Relaxed structures from a DFT study of interstitial Mg at the threading screw (c-type) dislocation in GaN (P63mc)

They can include metastable forms and reference structures, such as a clean host or a free molecule. Learned potentials proposed many of the starting structures, and made any amorphous part.

The defect in the dipole's cell (Ga336MgN336, charge -2), relaxed in r2SCAN:
673
Lattice="17.5781 -19.2567 2.5678 20.6375 19.2567 -2.5087 0 0 10.3674" pbc="T T T"
N 15.371 13.298 -1.421
N 16.952 10.532 -1.339
N 23.3 10.565 -1.271
N 24.894 13.337 -1.282
N 20.131 10.543 -1.23
N 18.56 13.288 -1.218
N 21.729 13.316 -1.17
N 20.148 16.064 -1.006
N 23.313 16.089 -1.018
Ga 13.734 8.708 -0.91
Ga 26.486 8.753 -0.812
Ga 15.332 11.46 -0.81
Ga 16.919 8.708 -0.668
Ga 24.907 11.489 -0.701
Ga 15.319 5.955 -0.636
Ga 24.883 5.999 -0.561
Ga 20.112 8.716 -0.565
Ga 23.302 8.733 -0.61
Ga 18.528 11.45 -0.622
Ga 21.719 11.469 -0.584
Ga 16.945 14.186 -0.618
Ga 18.507 5.968 -0.467
Ga 20.131 14.205 -0.491
Ga 23.32 14.224 -0.517
Ga 26.358 3.256 -0.362
Ga 21.693 5.982 -0.44
N 4.295 3.25 -0.29
Ga 16.915 3.214 -0.289
Ga 18.538 16.945 -0.334
Ga 21.72 16.961 -0.275
Ga 20.084 3.226 -0.213
Ga 23.232 3.244 -0.228
Ga 12.193 0.457 0.032
Ga 15.367 0.462 0.017
Ga 18.541 0.465 0.047
Ga 31.542 2.145 -0.005
N 7.518 3.238 0.044
Ga 21.705 0.477 0.083
Ga 24.851 0.505 0.098
N 9.271 0.389 0.233
Ga 2.681 2.288 0.179
Ga 34.59 2.25 0.177
Ga 16.993 -2.292 0.347
Ga 20.175 -2.286 0.343
Ga 5.854 2.286 0.33
Ga 23.361 -2.268 0.433
N 28.227 -3.161 0.498
Ga 13.818 -2.293 0.497
N 31.171 5.94 0.531
N 9.054 5.96 0.499
Ga 26.536 -2.243 0.666
Ga 32.854 4.985 0.701
N 10.611 8.713 0.698
Ga 24.967 -5.016 0.807
N 8.952 -3.152 0.783
N 10.74 3.221 0.812
N 29.646 8.74 0.791
N 7.429 -5.923 0.937
Ga 12.241 -5.034 0.92
Ga 10.636 -2.253 0.947
Ga 9.057 2.384 0.87
Ga 7.399 5.037 0.861
N 12.209 5.952 0.982
N 13.776 8.703 1.045
Ga 26.562 -7.77 1.086
N 31.363 -3.163 1.095
N 27.981 6.06 1.088
Ga 8.98 7.788 1.149
N 26.429 8.776 1.137
N 15.377 11.439 1.142
Ga 10.647 -7.779 1.16
Ga 28.145 -4.983 1.194
N 5.826 -3.168 1.31
N 29.057 3.393 1.271
N 15.346 5.924 1.321
N 16.94 8.687 1.285
N 23.28 8.727 1.343
N 18.545 11.445 1.329
N 24.876 11.513 1.251
N 16.99 14.183 1.332
Ga 29.729 -7.776 1.443
Ga 9.065 -4.992 1.377
N 34.563 -3.222 1.431
Ga 10.574 5.029 1.395
N 24.846 5.968 1.391
N 20.112 8.702 1.387
N 21.712 11.476 1.368
N 23.31 14.254 1.435
Ga 7.47 -7.768 1.533
Ga 29.717 -2.183 1.531
N 13.779 3.139 1.457
N 18.514 5.936 1.486
N 21.681 5.953 1.513
Ga 12.149 7.795 1.543
N 20.146 14.22 1.461
N 32.96 -0.481 1.644
N 26.286 3.163 1.577
Ga 29.591 5.082 1.617
Ga 28.064 7.869 1.633
Ga 13.742 10.546 1.643
N 18.584 16.967 1.618
Ga 31.319 -5.02 1.652
N 7.176 -0.382 1.651
N 16.931 3.168 1.666
N 20.084 3.182 1.74
N 23.213 3.192 1.722
N 21.741 16.995 1.677
Ga 5.877 -5.032 1.793
N 1.068 -0.42 1.785
N 4.193 -0.396 1.774
N 36.13 -0.439 1.788
N 28.161 0.396 1.835
Ga 26.498 10.594 1.762
Ga 15.361 13.264 1.81
Ga 7.407 -2.261 1.887
N 31.645 2.287 1.869
Ga 13.73 5.03 1.886
Ga 15.325 7.788 1.854
Ga 24.898 7.82 1.929
Ga 16.934 10.53 1.891
Ga 24.924 13.328 1.947
Ga 32.937 -2.334 2.04
N 12.242 0.287 1.988
N 15.395 0.392 1.972
N 18.558 0.415 2.003
N 21.734 0.421 2.04
Ga 26.478 5.048 1.962
Ga 18.518 7.794 2.026
Ga 20.128 10.541 2.001
Ga 23.318 10.564 1.959
Ga 18.551 13.269 2.013
N 29.49 -0.261 2.083
N 24.925 0.407 2.06
Ga 12.214 2.216 2.066
N 2.676 2.349 2.132
N 34.621 2.328 2.114
Ga 16.918 5.043 2.13
Ga 21.709 7.807 2.054
Ga 21.735 13.298 2.06
N 15.535 -16.017 2.153
N 18.69 -16.012 2.173
Ga 4.262 -2.282 2.168
Ga 27.948 2.325 2.248
Ga 20.104 5.053 2.22
Ga 23.289 5.064 2.181
Ga 20.152 16.03 2.223
Ga 23.337 16.056 2.211
N 17.001 -2.343 2.302
N 20.186 -2.332 2.298
Ga 8.812 0.338 2.301
Ga 31.405 0.556 2.34
Ga 15.351 2.285 2.345
N 5.836 2.377 2.277
N 17.027 -13.281 2.43
N 13.829 -2.367 2.447
N 23.386 -2.33 2.392
Ga 18.514 2.296 2.445
Ga 24.802 2.309 2.433
N 20.236 -13.275 2.469
N 18.601 -5.077 2.5
Ga 34.512 0.437 2.481
Ga 2.628 0.461 2.539
Ga 21.671 2.305 2.477
N 13.793 -13.292 2.552
N 18.614 -10.547 2.579
N 17.004 -7.82 2.625
N 20.208 -7.808 2.616
N 15.41 -5.089 2.594
N 21.798 -5.067 2.556
N 26.621 -2.345 2.642
Ga 37.69 0.449 2.563
Ga 5.734 0.473 2.563
Ga 17.097 -16.979 2.7
N 23.44 -13.279 2.672
N 15.4 -10.56 2.651
N 21.82 -10.54 2.67
Ga 16.983 -0.462 2.73
N 32.83 5.115 2.663
N 13.806 -7.826 2.796
N 23.408 -7.797 2.761
N 24.997 -5.051 2.762
Ga 13.833 -0.467 2.77
Ga 20.153 -0.454 2.752
Ga 23.338 -0.442 2.806
Ga 26.549 -0.434 2.848
N 8.974 2.264 2.824
N 7.429 5.062 2.814
N 12.187 -10.55 2.911
N 25.016 -10.54 2.913
N 12.231 -5.098 2.871
N 10.681 -2.428 2.906
Ga 4.235 3.217 2.938
Ga 32.962 3.18 2.852
Ga 15.428 -14.234 3.012
Ga 18.624 -14.219 2.995
N 26.596 -7.788 3.042
Ga 18.6 -3.211 3.004
Ga 21.808 -14.215 3.114
N 10.607 -7.775 3.117
Ga 15.433 -3.222 3.083
Ga 21.784 -3.196 3.052
Ga 10.715 -0.543 3.114
N 9.027 7.772 3.107
Ga 17.016 -11.478 3.193
Ga 20.205 -11.464 3.213
Ga 18.609 -8.719 3.246
Ga 17.018 -5.974 3.211
Ga 20.199 -5.957 3.195
N 28.192 -5.049 3.153
Ga 24.984 -3.169 3.232
Ga 13.82 -11.496 3.347
Ga 15.423 -8.738 3.33
Ga 21.793 -8.705 3.321
Ga 23.382 -5.941 3.329
N 9.013 -4.996 3.337
Ga 7.391 3.182 3.257
Ga 23.386 -11.461 3.39
N 29.774 -7.792 3.4
Ga 13.847 -5.991 3.392
Ga 12.3 -3.252 3.376
N 10.621 4.971 3.357
Ga 24.971 -8.701 3.541
N 7.427 -7.751 3.49
N 29.913 -2.455 3.472
N 12.191 7.756 3.501
Ga 12.232 -8.727 3.577
Ga 26.554 -5.937 3.618
N 31.406 -5.088 3.602
N 29.528 5.08 3.57
N 28.012 7.863 3.585
N 13.776 10.531 3.6
Ga 10.636 -11.499 3.714
Ga 10.655 -5.945 3.741
N 5.848 -4.981 3.75
Ga 28.191 -3.208 3.727
Ga 8.977 5.933 3.724
Ga 31.236 5.925 3.735
N 26.464 10.597 3.714
N 7.442 -2.175 3.845
N 13.777 4.984 3.843
N 15.356 7.764 3.809
N 16.951 10.532 3.845
N 15.372 13.297 3.763
Ga 9.06 -8.697 3.938
Ga 28.142 -8.702 3.871
N 26.391 5.049 3.922
N 24.861 7.816 3.884
Ga 10.563 8.711 3.926
N 23.299 10.566 3.912
N 24.895 13.338 3.9
Ga 29.741 -5.953 4.023
Ga 9.085 -3.174 3.988
N 33.032 -2.35 3.984
N 12.231 2.17 4.011
Ga 10.56 3.139 4.004
N 18.527 7.778 3.979
N 21.697 7.794 4.006
Ga 29.681 8.718 4.018
N 20.131 10.542 3.953
N 18.563 13.285 3.965
N 21.731 13.314 4.013
N 4.275 -2.235 4.122
Ga 29.781 -0.603 4.065
N 27.859 2.275 4.147
N 16.936 5.01 4.084
N 23.254 5.04 4.135
Ga 7.478 -5.932 4.165
N 20.099 5.026 4.173
Ga 12.14 5.938 4.209
N 20.155 16.058 4.176
N 23.316 16.088 4.165
Ga 31.388 -3.284 4.343
N 31.489 0.326 4.277
N 15.355 2.241 4.298
Ga 28.006 6.041 4.279
Ga 13.733 8.708 4.274
N 34.593 0.46 4.436
N 18.513 2.258 4.397
N 21.659 2.266 4.427
N 24.777 2.271 4.373
Ga 26.476 8.766 4.37
Ga 15.332 11.459 4.373
Ga 5.907 -3.18 4.537
N 2.69 0.502 4.49
N 5.878 0.537 4.495
N 37.741 0.487 4.516
Ga 29.528 3.251 4.509
Ga 15.319 5.954 4.548
Ga 16.918 8.707 4.515
Ga 24.905 11.492 4.481
N 17.105 -16.925 4.649
Ga 24.868 5.999 4.621
Ga 20.111 8.715 4.619
Ga 23.298 8.735 4.573
Ga 18.529 11.447 4.561
Ga 21.719 11.468 4.6
Ga 16.948 14.179 4.566
Ga 34.563 -3.268 4.661
N 13.767 -0.518 4.725
N 16.957 -0.5 4.684
N 20.131 -0.491 4.705
Ga 13.721 3.2 4.681
Ga 18.506 5.967 4.716
Ga 21.689 5.981 4.743
Ga 20.134 14.201 4.693
Ga 23.321 14.224 4.666
N 23.289 -0.486 4.758
N 26.399 -0.486 4.805
Ga 26.386 3.269 4.794
N 33.084 3.26 4.79
Ga 33.01 -0.572 4.867
Ga 7.521 -0.41 4.892
Ga 16.917 3.213 4.894
N 4.298 3.25 4.893
Ga 18.548 16.933 4.85
Ga 21.724 16.958 4.908
N 15.425 -14.165 4.969
N 18.628 -14.167 4.95
N 15.383 -3.243 5.039
N 18.584 -3.235 4.958
N 21.785 -3.227 5.008
Ga 1.097 -0.467 5.015
Ga 4.285 -0.453 5.01
Ga 36.146 -0.49 5.013
Ga 20.089 3.225 4.971
Ga 23.244 3.243 4.954
N 21.819 -14.161 5.067
N 17.012 -11.435 5.147
N 20.203 -5.966 5.149
N 10.47 -0.412 5.09
Ga 28.025 0.528 5.061
Ga 31.496 2.161 5.102
N 20.216 -11.432 5.166
N 18.608 -8.703 5.199
N 16.998 -5.975 5.164
N 24.996 -3.217 5.191
Ga 12.194 0.457 5.216
Ga 15.368 0.462 5.201
Ga 18.543 0.465 5.231
N 7.519 3.239 5.228
N 13.802 -11.443 5.301
N 23.415 -11.442 5.345
N 15.401 -8.711 5.284
N 21.813 -8.7 5.275
N 13.791 -5.974 5.347
N 23.41 -5.961 5.285
N 12.165 -3.216 5.339
Ga 21.71 0.477 5.266
Ga 24.864 0.509 5.278
Ga 34.593 2.254 5.319
Ga 15.508 -16.058 5.385
Ga 18.658 -16.047 5.404
N 9.272 0.389 5.416
Ga 2.684 2.288 5.361
N 12.191 -8.711 5.533
N 25.012 -8.709 5.498
Ga 16.994 -2.293 5.531
Ga 20.177 -2.285 5.527
Ga 5.856 2.286 5.513
N 26.611 -5.948 5.578
Ga 23.364 -2.265 5.618
Ga 17.017 -13.305 5.659
Ga 20.205 -13.292 5.698
N 10.582 -11.465 5.671
N 10.589 -5.941 5.7
Ga 18.6 -5.043 5.73
N 28.231 -3.16 5.684
Ga 13.819 -2.293 5.68
N 9.054 5.961 5.683
N 31.181 5.98 5.7
Ga 13.813 -13.33 5.782
Ga 18.606 -10.548 5.809
N 28.188 -8.721 5.829
Ga 20.199 -7.79 5.847
Ga 15.418 -5.051 5.824
Ga 21.787 -5.031 5.785
Ga 26.548 -2.224 5.842
Ga 23.384 -13.295 5.899
Ga 15.416 -10.564 5.881
Ga 21.793 -10.539 5.9
N 9.01 -8.694 5.895
Ga 17.011 -7.803 5.855
Ga 32.86 4.979 5.855
N 10.611 8.714 5.882
Ga 13.826 -7.809 6.025
Ga 23.385 -7.781 5.99
N 29.778 -5.949 5.981
Ga 24.971 -5.01 5.991
N 8.953 -3.152 5.966
N 10.741 3.222 5.996
Ga 7.399 5.037 6.044
N 29.636 8.742 5.98
Ga 12.227 -10.568 6.129
Ga 24.976 -10.544 6.141
N 7.43 -5.923 6.121
Ga 12.241 -5.035 6.103
Ga 10.636 -2.253 6.131
Ga 9.058 2.385 6.054
N 12.209 5.953 6.165
N 27.842 6.145 6.223
N 13.775 8.704 6.229
Ga 10.646 -7.781 6.344
Ga 26.562 -7.769 6.27
N 31.366 -3.164 6.281
Ga 8.981 7.789 6.333
N 26.407 8.807 6.323
N 15.375 11.441 6.326
Ga 28.146 -4.981 6.379
N 29.146 3.484 6.402
N 24.867 11.525 6.434
N 5.828 -3.168 6.494
N 15.345 5.925 6.504
N 16.939 8.688 6.469
N 23.27 8.735 6.525
N 18.543 11.448 6.513
N 16.987 14.186 6.517
Ga 29.729 -7.776 6.627
Ga 9.065 -4.992 6.56
N 34.572 -3.231 6.613
N 13.779 3.14 6.641
Ga 10.574 5.029 6.579
Ga 29.474 5.311 6.629
N 24.818 5.98 6.578
N 20.108 8.704 6.571
N 21.708 11.48 6.552
N 20.143 14.223 6.645
N 23.306 14.258 6.619
Ga 7.469 -7.769 6.715
Ga 29.719 -2.174 6.708
N 26.29 3.201 6.74
N 18.511 5.937 6.67
N 21.672 5.955 6.696
Ga 12.149 7.795 6.727
Ga 31.318 -5.022 6.836
N 32.998 -0.505 6.818
N 7.178 -0.382 6.835
N 16.932 3.168 6.85
Ga 28.034 7.92 6.838
Ga 13.741 10.547 6.827
N 18.58 16.968 6.803
N 20.086 3.183 6.923
N 23.219 3.195 6.904
N 21.737 16.996 6.862
Ga 5.878 -5.032 6.976
N 36.153 -0.456 6.968
N 1.078 -0.424 6.967
N 4.197 -0.397 6.958
N 28.196 0.442 7.001
N 31.825 2.211 7.039
Ga 15.324 7.788 7.037
Ga 26.488 10.615 6.95
Ga 15.359 13.267 6.994
Ga 7.408 -2.261 7.07
Ga 13.73 5.03 7.069
Ga 24.885 7.832 7.113
Ga 16.932 10.532 7.075
Ga 23.313 10.57 7.144
Ga 24.92 13.335 7.132
Ga 32.948 -2.354 7.222
N 12.243 0.288 7.171
N 15.396 0.392 7.156
N 18.56 0.415 7.186
N 21.737 0.422 7.223
N 24.933 0.42 7.241
Ga 12.215 2.216 7.25
Ga 26.438 5.08 7.168
Ga 18.515 7.795 7.21
Ga 21.704 7.81 7.238
Ga 20.126 10.544 7.185
Ga 18.548 13.272 7.198
Ga 21.732 13.301 7.244
N 15.546 -16.011 7.331
N 29.512 -0.235 7.268
N 2.687 2.347 7.315
N 34.718 2.289 7.269
Ga 16.916 5.044 7.314
N 18.695 -16.01 7.355
Ga 4.264 -2.283 7.351
Ga 27.939 2.39 7.355
Ga 20.099 5.054 7.404
Ga 23.274 5.068 7.368
Ga 20.148 16.033 7.408
Ga 23.334 16.059 7.396
N 17.002 -2.342 7.485
N 20.188 -2.331 7.482
Ga 8.814 0.338 7.484
Ga 31.463 0.483 7.507
Ga 15.351 2.285 7.529
N 5.84 2.376 7.46
N 17.029 -13.28 7.615
N 13.83 -2.367 7.631
N 23.39 -2.324 7.576
Ga 18.515 2.296 7.628
Ga 24.812 2.319 7.613
N 13.801 -13.283 7.744
N 20.237 -13.274 7.653
N 18.603 -5.076 7.683
N 21.8 -5.064 7.739
Ga 34.548 0.408 7.662
Ga 37.704 0.444 7.746
Ga 2.634 0.46 7.722
Ga 5.737 0.472 7.747
Ga 21.674 2.306 7.66
N 15.403 -10.555 7.836
N 18.615 -10.546 7.763
N 17.006 -7.818 7.809
N 20.209 -7.806 7.8
N 15.412 -5.087 7.777
N 26.628 -2.326 7.818
Mg 30.533 3.4 7.815
N 32.823 5.05 7.825
Ga 17.101 -16.977 7.876
N 23.441 -13.278 7.856
N 21.821 -10.539 7.854
N 23.409 -7.794 7.945
N 25 -5.044 7.945
Ga 16.985 -0.461 7.914
Ga 20.155 -0.452 7.936
N 13.809 -7.822 7.978
Ga 13.834 -0.467 7.953
Ga 23.343 -0.436 7.989
Ga 26.561 -0.41 8.019
N 8.976 2.264 8.008
Ga 33.182 3.134 8.04
N 7.43 5.062 7.998
N 12.193 -10.537 8.088
N 25.017 -10.539 8.097
N 12.231 -5.097 8.055
N 10.682 -2.427 8.09
Ga 4.241 3.217 8.122
Ga 15.431 -14.236 8.195
Ga 18.626 -14.219 8.178
N 26.596 -7.785 8.226
Ga 18.601 -3.21 8.187
Ga 21.787 -3.193 8.236
Ga 21.808 -14.215 8.297
N 10.607 -7.772 8.301
N 28.193 -5.043 8.337
Ga 15.434 -3.221 8.267
Ga 10.715 -0.543 8.298
N 9.028 7.772 8.29
Ga 17.017 -11.477 8.376
Ga 20.206 -11.463 8.396
Ga 18.61 -8.718 8.43
Ga 17.019 -5.972 8.394
Ga 20.2 -5.956 8.379
Ga 24.992 -3.159 8.412
Ga 7.394 3.182 8.441
Ga 13.822 -11.49 8.527
Ga 15.425 -8.735 8.514
Ga 21.795 -8.704 8.504
Ga 23.385 -5.937 8.512
N 9.013 -4.994 8.52
N 10.621 4.972 8.541
Ga 23.387 -11.46 8.574
N 29.773 -7.79 8.583
Ga 13.849 -5.988 8.574
Ga 12.3 -3.251 8.56
N 29.595 5.149 8.593
Ga 24.972 -8.7 8.725
N 7.423 -7.745 8.673
N 29.91 -2.438 8.652
N 12.191 7.756 8.685
Ga 12.236 -8.718 8.758
Ga 26.555 -5.934 8.802
N 31.403 -5.082 8.786
N 28.026 7.837 8.787
N 13.776 10.531 8.783
Ga 10.651 -11.47 8.891
Ga 10.655 -5.942 8.925
N 5.847 -4.978 8.934
Ga 28.19 -3.199 8.907
Ga 8.977 5.933 8.908
Ga 31.242 5.993 8.945
N 26.467 10.591 8.902
N 7.442 -2.174 9.029
N 13.777 4.985 9.027
N 15.356 7.764 8.993
Ga 9.058 -8.689 9.12
Ga 28.142 -8.7 9.055
N 26.425 5.049 9.128
N 24.864 7.815 9.066
Ga 10.564 8.71 9.11
Ga 29.739 -5.95 9.207
Ga 9.085 -3.172 9.172
N 33.026 -2.342 9.168
Ga 29.773 -0.585 9.247
N 12.231 2.17 9.194
Ga 10.56 3.139 9.188
N 18.528 7.779 9.162
N 21.699 7.795 9.19
Ga 29.685 8.726 9.204
Ga 7.478 -5.928 9.349
N 4.273 -2.234 9.306
N 27.752 2.202 9.281
N 16.937 5.011 9.268
N 23.262 5.042 9.32
N 20.101 5.027 9.357
Ga 12.14 5.939 9.393
Ga 31.382 -3.278 9.526
N 31.482 0.342 9.454
N 15.354 2.241 9.481
Ga 28.086 5.991 9.505
N 34.583 0.462 9.62
N 18.511 2.258 9.58
N 21.652 2.266 9.609
N 24.756 2.269 9.554
Ga 5.906 -3.177 9.721
N 2.687 0.502 9.674
N 5.876 0.537 9.679
N 37.735 0.487 9.7
N 17.136 -16.932 9.828
Ga 34.558 -3.263 9.848
N 13.767 -0.518 9.908
N 16.955 -0.5 9.867
N 20.127 -0.492 9.889
N 23.28 -0.488 9.94
Ga 29.363 3.004 9.925
Ga 13.721 3.201 9.864
N 26.364 -0.518 9.982
N 33.079 3.252 9.969
N 18.63 -14.168 10.134
N 18.583 -3.235 10.142
Ga 33 -0.566 10.066
Ga 7.52 -0.409 10.076
N 15.427 -14.174 10.155
N 15.383 -3.242 10.222
N 21.783 -3.229 10.191
Ga 1.093 -0.466 10.2
Ga 4.283 -0.452 10.194
Ga 36.14 -0.487 10.201
N 21.82 -14.161 10.251
N 17.013 -11.437 10.33
N 20.216 -11.432 10.349
N 16.997 -5.976 10.348
N 20.202 -5.967 10.333
N 10.469 -0.412 10.274
Ga 27.975 0.465 10.264
N 18.608 -8.704 10.383
N 24.989 -3.226 10.372
N 13.799 -11.452 10.483
N 23.415 -11.442 10.528
N 15.4 -8.714 10.468
N 21.812 -8.701 10.458
N 13.793 -5.971 10.531
N 23.407 -5.964 10.468
N 12.164 -3.215 10.522
Ga 15.565 -16.063 10.574
Ga 18.676 -16.047 10.589
N 12.197 -8.701 10.716
N 25.012 -8.71 10.681
Ga 17.019 -13.304 10.843
N 26.61 -5.949 10.761
Ga 20.206 -13.292 10.882
N 10.605 -11.432 10.852
N 10.589 -5.94 10.884
Ga 18.599 -5.044 10.913
Ga 13.804 -13.339 10.959
Ga 18.606 -10.549 10.993
N 28.189 -8.721 11.012
Ga 17.011 -7.805 11.039
Ga 20.198 -7.791 11.031
Ga 15.419 -5.05 11.008
Ga 21.786 -5.032 10.969
Ga 23.385 -13.295 11.082
Ga 15.416 -10.569 11.064
Ga 21.793 -10.54 11.083
N 9.01 -8.691 11.076
Ga 13.83 -7.803 11.21
Ga 23.384 -7.783 11.174
N 29.779 -5.949 11.164
Ga 12.244 -10.55 11.321
Ga 24.977 -10.544 11.325
